Relaxed surfaces of Se2RaPb2Te (P-3m1)

Miller indices refer to the conventional cell with roughly a = 4.6 Å, c = 22.4 Å. A slab's termination, or an adsorbate's site, needn't be the most stable one. Unless it was free, the lattice is the bulk crystal's, which may come from another functional.

A (01-14) slab (16 Pb, 8 Ra, 16 Se and 8 Te atoms), relaxed in r2SCAN+rVV10 with the first 24 atoms held:
48
Lattice="4.5847 0 0 0 27.4594 0 0 0 26.0341" pbc="T T F"
Se 2.292 7.153 11.199
Ra 0 4.739 11.288
Pb 0 9.295 11.303
Te 2.292 11.608 11.285
Pb 0 13.916 11.271
Se 2.292 2.296 11.398
Se 2.292 16.026 11.398
Pb 0 18.136 11.524
Te 2.292 20.444 11.51
Pb 0 22.757 11.493
Ra 0 27.313 11.507
Se 2.292 24.899 11.596
Se 0 9.45 14.438
Ra 2.292 7.035 14.527
Pb 2.292 11.592 14.542
Te 0 13.905 14.524
Pb 2.292 16.213 14.51
Se 0 4.593 14.637
Se 0 18.323 14.637
Ra 2.292 2.151 14.746
Te 0 22.741 14.749
Pb 2.292 25.053 14.732
Pb 2.292 20.432 14.763
Se 0 27.196 14.835
Ra 2.292 2.367 8.033
Se 0 4.845 8.046
Te 0 9.377 8.133
Se 0 27.405 8.161
Pb 2.292 6.991 8.295
Pb 2.292 11.664 8.259
Ra 2.292 24.965 8.257
Se 0 13.845 8.379
Te 0 18.226 8.385
Pb 2.292 15.92 8.518
Pb 2.292 20.501 8.483
Se 0 22.635 8.528
Se 2.292 11.714 17.506
Pb 0 18.429 17.517
Pb 0 13.847 17.551
Te 2.292 16.123 17.649
Se 2.292 20.504 17.655
Pb 0 27.358 17.74
Ra 0 9.384 17.777
Pb 0 22.685 17.775
Se 2.292 6.943 17.873
Te 2.292 24.972 17.901
Se 2.292 2.045 17.988
Ra 0 4.522 18.001

A (01-13) slab (24 Pb, 12 Ra, 24 Se and 12 Te atoms), relaxed in r2SCAN+rVV10:
72
Lattice="9.1695 0 0 -2.2924 25.3705 0 0 0 26.437" pbc="T T F"
Se -0.008 10.055 8.278
Pb 2.048 11.995 8.641
Pb 7.154 12.009 8.62
Te 0.021 14.295 8.649
Te 4.558 14.387 8.64
Pb 6.765 16.635 9.053
Pb 2.439 16.661 9.113
Se 0.012 18.72 9.309
Se 4.573 18.721 9.29
Ra 2.281 21.074 9.306
Ra 6.882 21.062 9.324
Se -0.003 23.499 9.533
Se 4.578 23.499 9.536
Ra -0.004 0.524 9.876
Ra 4.579 0.544 9.883
Se 2.259 2.918 10.345
Se 6.897 2.92 10.35
Te 2.325 7.313 10.834
Te 6.831 7.314 10.839
Pb -0.011 4.897 10.854
Pb 4.614 4.969 10.897
Pb -0.001 9.472 11.03
Pb 4.583 9.387 11.226
Se 2.248 11.753 11.465
Se 6.904 11.754 11.468
Pb 4.591 13.738 11.628
Pb -0.02 13.763 11.778
Te 6.864 16.149 12.017
Te 2.294 16.13 12.146
Pb -0.027 18.405 12.289
Pb 4.61 18.413 12.428
Se 2.294 20.581 12.628
Se 6.872 20.579 12.661
Ra 0 22.986 12.849
Ra 4.582 22.987 12.855
Se 0 0 13.219
Se 4.585 0 13.219
Ra 2.295 2.384 13.582
Ra 6.877 2.384 13.588
Se 0.005 4.792 13.776
Se 4.583 4.79 13.809
Pb 2.267 6.957 14.009
Pb 6.904 6.966 14.148
Te 4.583 9.24 14.291
Te 0.013 9.222 14.42
Pb 6.897 11.608 14.659
Pb 2.286 11.632 14.809
Se -0.027 13.617 14.969
Se 4.629 13.618 14.972
Pb 2.294 15.984 15.211
Pb 6.878 15.899 15.407
Pb 2.264 20.402 15.54
Te 0.046 18.056 15.598
Te 4.552 18.058 15.603
Pb 6.888 20.473 15.583
Se -0.02 22.451 16.087
Se 4.618 22.452 16.092
Ra 2.298 24.827 16.554
Ra 6.881 24.847 16.561
Se 2.299 1.871 16.901
Se 6.88 1.871 16.904
Ra -0.005 4.309 17.114
Ra 4.596 4.297 17.131
Se 2.304 6.65 17.148
Se 6.865 6.65 17.128
Pb 4.438 8.71 17.324
Pb 0.112 8.735 17.384
Te 2.319 10.984 17.797
Te 6.856 11.075 17.788
Pb -0.277 13.362 17.817
Pb 4.829 13.376 17.796
Se 6.885 15.315 18.159

A (0001) slab (8 Pb, 4 Ra, 8 Se and 4 Te atoms), relaxed in r2SCAN+rVV10 with the first 14 atoms held:
24
Lattice="4.5847 0 0 0 7.941 0 0 0 38.3204" pbc="T T F"
Te 2.292 1.324 13.147
Te 0 5.294 13.147
Pb 0 0 15.044
Pb 2.292 3.971 15.044
Se 0 2.647 16.731
Se 2.292 6.618 16.731
Ra 2.292 1.324 18.752
Ra 0 5.294 18.752
Se 0 0 20.808
Se 2.292 3.971 20.808
Ra 0 2.647 22.864
Ra 2.292 6.618 22.864
Se 2.292 1.324 24.885
Se 0 5.294 24.885
Pb 2.292 1.38 8.248
Se 0 0.128 9.551
Se 2.292 3.77 9.566
Pb 0 2.716 11.15
Pb 2.292 6.671 11.383
Pb 0 7.859 26.399
Pb 2.292 3.88 26.742
Te 0 2.61 28.502
Te 2.292 6.637 28.51
Pb 0 5.18 29.909

A (01-12) slab (12 Pb, 6 Ra, 12 Se and 6 Te atoms), relaxed in r2SCAN+rVV10 with the first 14 atoms held:
36
Lattice="4.5847 0 0 0 23.7663 0 0 0 26.9673" pbc="T T F"
Se 0 4.727 11.523
Te 2.292 16.103 11.702
Pb 2.292 6.76 12.206
Pb 0 18.333 12.316
Te 0 8.99 12.82
Se 2.292 20.366 13
Pb 2.292 11.214 13.435
Ra 0 22.713 13.572
Se 2.292 1.327 14.132
Se 0 13.21 14.132
Ra 0 3.706 14.693
Pb 2.292 15.205 14.829
Se 2.292 6.053 15.265
Te 0 17.43 15.445
Te 0 14.844 7.972
Pb 2.292 16.792 8.673
Pb 0 5.611 8.821
Te 2.292 7.546 8.995
Se 0 19.071 9.567
Ra 2.292 21.296 9.745
Pb 0 10.103 9.989
Se 0 23.73 10.326
Se 2.292 11.845 10.417
Pb 0 14 10.797
Ra 2.292 2.187 10.917
Pb 2.292 19.856 15.855
Pb 0 7.914 16.255
Te 2.292 10.307 16.502
Se 0 21.713 16.67
Pb 0 12.284 16.864
Ra 2.292 0.372 17.374
Se 0 2.622 17.836
Se 2.292 14.604 17.808
Pb 0 16.27 18.223
Ra 2.292 5.077 18.547
Se 0 7.245 18.857
